Relaxed surfaces of Pt2W4C3 (P63/mmc)

Miller indices refer to the conventional cell with roughly a = 2.9 Å, c = 30.5 Å. A slab's termination, or an adsorbate's site, needn't be the most stable one. Unless it was free, the lattice is the bulk crystal's, which may come from another functional.

A (0001) slab (6 C, 4 Pt and 8 W atoms), relaxed in r2SCAN:
18
Lattice="2.8871 0 0 -1.4436 2.5003 0 0 0 42.6489" pbc="T T F"
Pt 1.444 0.833 7.401
W 0 0 9.5
C 1.444 0.833 10.892
W 0 0 12.324
C 1.444 0.833 13.746
W 0 0 15.168
C 1.444 0.833 16.6
W 0 0 17.99
Pt 1.444 0.833 20.127
Pt 0 1.667 22.522
W 0 0 24.659
C 0 1.667 26.049
W 0 0 27.481
C 0 1.667 28.903
W 0 0 30.325
C 0 1.667 31.756
W 0 0 33.148
Pt 0 1.667 35.248
